Relaxed point defects in Mo2SiBe3 (P4332)

Each is one defect in a periodic cell, named by the atoms that it adds and removes. Nearby atoms may have rearranged, and its site needn't be the most stable one. Unless it was free, the lattice is the bulk crystal's, which may come from another functional.

One interstitial H atom (Be24HMo16Si8), relaxed in r2SCAN with the lattice free:
49
Lattice="-6.4037 -6.4065 -0.0064 -0.0036 6.4037 -6.4026 6.4014 -0.0041 -6.4031" pbc="T T T"
Mo 1.594 1.582 -11.216
Mo 4.817 4.736 -11.22
H -1.963 0.018 -10.819
Be 2.395 3.936 -10.462
Si 0.806 -0.817 -10.41
Be 3.946 2.329 -10.409
Be -0.783 0.857 -10.323
Mo 3.154 6.395 -9.565
Be 2.346 2.391 -8.863
Be 0.75 0.835 -8.802
Si 3.997 3.99 -8.806
Be -0.791 -0.767 -8.738
Mo 1.605 -1.617 -8.016
Mo -1.604 1.597 -7.999
Mo 4.796 1.593 -8.006
Mo 1.599 4.798 -8.008
Be 0.796 -3.964 -7.264
Be 0.799 2.442 -7.262
Be -0.749 -2.361 -7.213
Be -2.35 -0.814 -7.154
Be 4.052 -0.812 -7.162
Si -4.006 0.795 -7.202
Si 2.388 0.784 -7.217
Be -0.748 4.042 -7.205
Mo -6.391 -0.01 -6.415
Mo 0.002 -0.011 -6.401
Mo -3.198 3.184 -6.412
Mo 3.201 3.188 -6.41
Be 0.853 -2.414 -5.662
Be 0.849 3.991 -5.661
Si -0.796 -4.004 -5.616
Be -3.95 -0.865 -5.608
Be 2.434 -0.871 -5.619
Be -2.404 0.733 -5.553
Be 3.98 0.802 -5.628
Si -0.796 2.371 -5.613
Mo -1.598 -1.617 -4.803
Mo 1.595 1.587 -4.813
Be -4.005 -2.466 -4.061
Be -2.456 -4.045 -4.009
Si 0.794 -0.812 -4.008
Be -0.857 0.787 -3.953
Mo -0.004 -3.202 -3.208
Mo -3.209 -0.017 -3.201
Mo -0.007 3.196 -3.212
Be -4.057 -4.015 -2.461
Si -2.402 -2.412 -2.405
Be -0.803 -0.757 -2.353
Be 0.745 0.846 -2.402
